Relaxed structures from a DFT study of CHCHCO adsorbed on Rh(211)

They can include metastable forms and reference structures, such as a clean host or a free molecule. Learned potentials proposed many of the starting structures, and made any amorphous part.

A slab (C3H2ORh72), relaxed in rev-vdW-DF2 with the first 36 atoms held:
78
Lattice="10.4379 0 0 -2.0876 10.227 0 0 0 25" pbc="T T F"
Rh 9.394 0.852 6
Rh 7.307 2.557 6
Rh 5.219 4.261 6
Rh 3.131 5.966 6
Rh 1.044 7.67 6
Rh -1.044 9.375 6
Rh 3.479 0 6.778
Rh 1.392 1.704 6.778
Rh -0.696 3.409 6.778
Rh 7.654 5.114 6.778
Rh 5.567 6.818 6.778
Rh 3.479 8.523 6.778
Rh 5.915 0.852 7.556
Rh 3.827 2.557 7.556
Rh 1.74 4.261 7.556
Rh -0.348 5.966 7.556
Rh 8.002 7.67 7.556
Rh 5.915 9.375 7.556
Rh 0 0 8.334
Rh 8.35 1.704 8.334
Rh 6.263 3.409 8.334
Rh 4.175 5.114 8.334
Rh 2.088 6.818 8.334
Rh 0 8.523 8.334
Rh 2.436 0.852 9.112
Rh 0.348 2.557 9.112
Rh 8.698 4.261 9.112
Rh 6.611 5.966 9.112
Rh 4.523 7.67 9.112
Rh 2.436 9.375 9.112
Rh 6.959 0 9.89
Rh 4.871 1.704 9.89
Rh 2.783 3.409 9.89
Rh 0.696 5.114 9.89
Rh -1.392 6.818 9.89
Rh 6.959 8.523 9.89
Rh 3.128 5.942 10.646
Rh 1.031 7.662 10.638
Rh -1.056 9.364 10.644
Rh 9.377 0.839 10.652
Rh 7.299 2.547 10.65
Rh 5.208 4.246 10.659
Rh 1.373 1.68 11.406
Rh 9.725 3.385 11.4
Rh 7.638 5.086 11.402
Rh 5.535 6.776 11.413
Rh 3.462 8.491 11.391
Rh 1.382 10.199 11.415
Rh 5.893 0.829 12.188
Rh 3.828 2.554 12.173
Rh 1.737 4.266 12.172
Rh -0.346 5.962 12.181
Rh 8.001 7.667 12.174
Rh 5.911 9.373 12.172
Rh 10.429 0.007 13.021
Rh 8.333 1.715 13.033
Rh 6.256 3.408 13.025
Rh 2.098 6.847 13.041
Rh -0.028 8.519 12.988
Rh 4.192 5.123 13.237
Rh 2.411 0.818 13.702
Rh 0.309 2.536 13.713
Rh 8.709 4.252 13.708
Rh 6.64 5.958 13.71
Rh 4.575 7.698 13.713
Rh 2.408 9.378 13.773
Rh 4.841 1.668 14.416
Rh 2.713 3.319 14.396
Rh 9.018 6.782 14.418
Rh 6.957 8.498 14.416
Rh 4.864 10.22 14.418
Rh 0.721 5.114 14.477
C 2.24 7.034 15.012
C 3.591 4.962 15.195
O 2.065 8.16 15.554
C 2.467 5.765 15.688
H 4.367 4.707 15.935
H 2.255 5.745 16.768

A slab (C3H2ORh72), relaxed in rev-vdW-DF2 with the first 36 atoms held:
78
Lattice="10.4379 0 0 -2.0876 10.227 0 0 0 25" pbc="T T F"
Rh 9.394 0.852 6
Rh 7.307 2.557 6
Rh 5.219 4.261 6
Rh 3.131 5.966 6
Rh 1.044 7.67 6
Rh -1.044 9.375 6
Rh 3.479 0 6.778
Rh 1.392 1.704 6.778
Rh -0.696 3.409 6.778
Rh 7.654 5.114 6.778
Rh 5.567 6.818 6.778
Rh 3.479 8.523 6.778
Rh 5.915 0.852 7.556
Rh 3.827 2.557 7.556
Rh 1.74 4.261 7.556
Rh -0.348 5.966 7.556
Rh 8.002 7.67 7.556
Rh 5.915 9.375 7.556
Rh 0 0 8.334
Rh 8.35 1.704 8.334
Rh 6.263 3.409 8.334
Rh 4.175 5.114 8.334
Rh 2.088 6.818 8.334
Rh 0 8.523 8.334
Rh 2.436 0.852 9.112
Rh 0.348 2.557 9.112
Rh 8.698 4.261 9.112
Rh 6.611 5.966 9.112
Rh 4.523 7.67 9.112
Rh 2.436 9.375 9.112
Rh 6.959 0 9.89
Rh 4.871 1.704 9.89
Rh 2.783 3.409 9.89
Rh 0.696 5.114 9.89
Rh -1.392 6.818 9.89
Rh 6.959 8.523 9.89
Rh 9.386 0.841 10.645
Rh 7.294 2.549 10.655
Rh 5.209 4.245 10.662
Rh 3.128 5.953 10.653
Rh 1.042 7.662 10.651
Rh -1.045 9.358 10.655
Rh 1.374 1.679 11.396
Rh 9.71 3.395 11.429
Rh 7.625 5.09 11.418
Rh 5.547 6.788 11.402
Rh 3.468 8.494 11.401
Rh 1.382 10.206 11.388
Rh 5.911 0.845 12.176
Rh 3.832 2.545 12.176
Rh 1.746 4.262 12.168
Rh -0.351 5.956 12.185
Rh 7.999 7.665 12.169
Rh 5.908 9.376 12.171
Rh 8.388 1.677 12.993
Rh 4.194 5.104 13.028
Rh 2.104 6.814 13.041
Rh 0.007 8.512 13.039
Rh -2.081 10.217 13.028
Rh 6.255 3.385 13.161
Rh 2.435 0.826 13.687
Rh 0.373 2.538 13.696
Rh 4.537 7.678 13.698
Rh 2.417 9.334 13.689
Rh 8.759 4.227 13.822
Rh 6.599 5.997 13.796
Rh 2.757 3.363 14.41
Rh 0.743 5.072 14.415
Rh -1.388 6.847 14.424
Rh 6.932 8.55 14.416
Rh 4.879 10.202 14.447
Rh 4.746 1.629 14.473
C 6.933 2.934 14.977
C 7.591 5.303 15.388
O 6.64 1.792 15.566
C 7.671 3.918 15.724
H 7.936 5.987 16.201
H 8.159 3.587 16.65

A slab (C3H2ORh72), relaxed in rev-vdW-DF2 with the first 36 atoms held:
78
Lattice="10.4379 0 0 -2.0876 10.227 0 0 0 25" pbc="T T F"
Rh 9.394 0.852 6
Rh 7.307 2.557 6
Rh 5.219 4.261 6
Rh 3.131 5.966 6
Rh 1.044 7.67 6
Rh -1.044 9.375 6
Rh 3.479 0 6.778
Rh 1.392 1.704 6.778
Rh -0.696 3.409 6.778
Rh 7.654 5.114 6.778
Rh 5.567 6.818 6.778
Rh 3.479 8.523 6.778
Rh 5.915 0.852 7.556
Rh 3.827 2.557 7.556
Rh 1.74 4.261 7.556
Rh -0.348 5.966 7.556
Rh 8.002 7.67 7.556
Rh 5.915 9.375 7.556
Rh 0 0 8.334
Rh 8.35 1.704 8.334
Rh 6.263 3.409 8.334
Rh 4.175 5.114 8.334
Rh 2.088 6.818 8.334
Rh 0 8.523 8.334
Rh 2.436 0.852 9.112
Rh 0.348 2.557 9.112
Rh 8.698 4.261 9.112
Rh 6.611 5.966 9.112
Rh 4.523 7.67 9.112
Rh 2.436 9.375 9.112
Rh 6.959 0 9.89
Rh 4.871 1.704 9.89
Rh 2.783 3.409 9.89
Rh 0.696 5.114 9.89
Rh -1.392 6.818 9.89
Rh 6.959 8.523 9.89
Rh 9.381 0.844 10.648
Rh 7.302 2.55 10.648
Rh 3.132 5.945 10.644
Rh 1.029 7.664 10.636
Rh -1.059 9.364 10.649
Rh 5.209 4.245 10.653
Rh 1.373 1.68 11.406
Rh 9.726 3.389 11.401
Rh 7.637 5.087 11.404
Rh 5.531 6.779 11.426
Rh 3.47 8.495 11.388
Rh 1.382 10.197 11.416
Rh 5.904 0.836 12.178
Rh 3.831 2.549 12.166
Rh 1.737 4.264 12.17
Rh -0.34 5.965 12.187
Rh 7.994 7.665 12.179
Rh 5.906 9.37 12.172
Rh 10.421 0.003 13.025
Rh 8.335 1.713 13.037
Rh 6.263 3.408 13.023
Rh 2.077 6.847 12.993
Rh -0.029 8.519 13
Rh 4.2 5.095 13.214
Rh 2.406 0.817 13.701
Rh 0.308 2.544 13.712
Rh 8.717 4.259 13.709
Rh 6.636 5.96 13.717
Rh 4.5 7.658 13.79
Rh 2.412 9.409 13.75
Rh 4.846 1.679 14.411
Rh 2.715 3.312 14.391
Rh 9.023 6.784 14.422
Rh 6.924 8.486 14.413
Rh 4.863 10.223 14.417
Rh 0.772 5.13 14.476
C 2.621 7.172 14.953
C 3.623 4.933 15.177
O 2.246 8.259 15.516
C 2.562 5.857 15.6
H 4.391 4.667 15.922
H 2.273 5.862 16.665

A slab (C3H2ORh72), relaxed in rev-vdW-DF2 with the first 36 atoms held:
78
Lattice="10.4379 0 0 -2.0876 10.227 0 0 0 25" pbc="T T F"
Rh 9.394 0.852 6
Rh 7.307 2.557 6
Rh 5.219 4.261 6
Rh 3.131 5.966 6
Rh 1.044 7.67 6
Rh -1.044 9.375 6
Rh 3.479 0 6.778
Rh 1.392 1.704 6.778
Rh -0.696 3.409 6.778
Rh 7.654 5.114 6.778
Rh 5.567 6.818 6.778
Rh 3.479 8.523 6.778
Rh 5.915 0.852 7.556
Rh 3.827 2.557 7.556
Rh 1.74 4.261 7.556
Rh -0.348 5.966 7.556
Rh 8.002 7.67 7.556
Rh 5.915 9.375 7.556
Rh 0 0 8.334
Rh 8.35 1.704 8.334
Rh 6.263 3.409 8.334
Rh 4.175 5.114 8.334
Rh 2.088 6.818 8.334
Rh 0 8.523 8.334
Rh 2.436 0.852 9.112
Rh 0.348 2.557 9.112
Rh 8.698 4.261 9.112
Rh 6.611 5.966 9.112
Rh 4.523 7.67 9.112
Rh 2.436 9.375 9.112
Rh 6.959 0 9.89
Rh 4.871 1.704 9.89
Rh 2.783 3.409 9.89
Rh 0.696 5.114 9.89
Rh -1.392 6.818 9.89
Rh 6.959 8.523 9.89
Rh 7.299 2.549 10.645
Rh 1.032 7.66 10.646
Rh 9.383 0.837 10.654
Rh 5.202 4.25 10.659
Rh 3.119 5.95 10.653
Rh -1.056 9.366 10.652
Rh 1.372 1.681 11.399
Rh 9.727 3.39 11.404
Rh 7.625 5.097 11.418
Rh 5.539 6.786 11.406
Rh 3.461 8.5 11.391
Rh 1.368 10.207 11.397
Rh 5.913 0.857 12.172
Rh 3.819 2.555 12.19
Rh 1.747 4.26 12.183
Rh -0.339 5.971 12.17
Rh 7.989 7.641 12.192
Rh 5.915 9.367 12.174
Rh 8.351 1.705 13.035
Rh 6.269 3.386 12.997
Rh 2.076 6.835 13.014
Rh -0.008 8.519 13.025
Rh -2.087 10.224 13.037
Rh 4.17 5.121 13.164
Rh 2.419 0.834 13.699
Rh 0.321 2.525 13.693
Rh 8.713 4.249 13.7
Rh 4.507 7.717 13.699
Rh 2.422 9.37 13.688
Rh 6.621 5.95 13.775
Rh 4.843 1.64 14.411
Rh -1.383 6.781 14.419
Rh 6.949 8.512 14.415
Rh 4.84 10.204 14.411
Rh 2.787 3.297 14.532
Rh 0.706 5.094 14.458
C 4.405 5.228 15.143
O 5.588 5.447 15.554
C 1.99 4.73 15.914
C 3.392 4.785 16.09
H 1.42 4.454 16.817
H 3.809 4.51 17.069

A slab (C3H2ORh72), relaxed in rev-vdW-DF2 with the first 36 atoms held:
78
Lattice="10.4379 0 0 -2.0876 10.227 0 0 0 25" pbc="T T F"
Rh 9.394 0.852 6
Rh 7.307 2.557 6
Rh 5.219 4.261 6
Rh 3.131 5.966 6
Rh 1.044 7.67 6
Rh -1.044 9.375 6
Rh 3.479 0 6.778
Rh 1.392 1.704 6.778
Rh -0.696 3.409 6.778
Rh 7.654 5.114 6.778
Rh 5.567 6.818 6.778
Rh 3.479 8.523 6.778
Rh 5.915 0.852 7.556
Rh 3.827 2.557 7.556
Rh 1.74 4.261 7.556
Rh -0.348 5.966 7.556
Rh 8.002 7.67 7.556
Rh 5.915 9.375 7.556
Rh 0 0 8.334
Rh 8.35 1.704 8.334
Rh 6.263 3.409 8.334
Rh 4.175 5.114 8.334
Rh 2.088 6.818 8.334
Rh 0 8.523 8.334
Rh 2.436 0.852 9.112
Rh 0.348 2.557 9.112
Rh 8.698 4.261 9.112
Rh 6.611 5.966 9.112
Rh 4.523 7.67 9.112
Rh 2.436 9.375 9.112
Rh 6.959 0 9.89
Rh 4.871 1.704 9.89
Rh 2.783 3.409 9.89
Rh 0.696 5.114 9.89
Rh -1.392 6.818 9.89
Rh 6.959 8.523 9.89
Rh 3.121 5.952 10.632
Rh 1.026 7.654 10.643
Rh 9.378 0.84 10.651
Rh 7.289 2.548 10.668
Rh 5.211 4.243 10.659
Rh -1.062 9.358 10.652
Rh 1.375 1.679 11.403
Rh 9.722 3.384 11.401
Rh 7.626 5.072 11.428
Rh 5.543 6.781 11.406
Rh 3.464 8.505 11.389
Rh 1.37 10.2 11.395
Rh 5.909 0.86 12.179
Rh 3.825 2.55 12.164
Rh 1.73 4.264 12.169
Rh -0.341 5.955 12.191
Rh 7.999 7.662 12.18
Rh 5.913 9.383 12.172
Rh 10.416 0.011 13.022
Rh 8.331 1.727 13.033
Rh 2.09 6.838 12.96
Rh -0.007 8.508 13.019
Rh 4.149 5.164 13.101
Rh 6.248 3.459 13.239
Rh 2.408 0.76 13.694
Rh 0.324 2.538 13.698
Rh 8.767 4.276 13.725
Rh 6.636 6.008 13.725
Rh 4.527 7.711 13.697
Rh 2.426 9.35 13.693
Rh 4.82 1.633 14.417
Rh 2.698 3.228 14.424
Rh 9.035 6.807 14.426
Rh 6.944 8.511 14.418
Rh 4.846 10.191 14.412
Rh 0.768 5.163 14.48
C 3.611 4.969 15.056
C 5.63 3.387 15.195
O 2.645 5.63 15.607
C 4.46 4.02 15.758
H 6.418 3.128 15.92
H 4.281 3.91 16.837
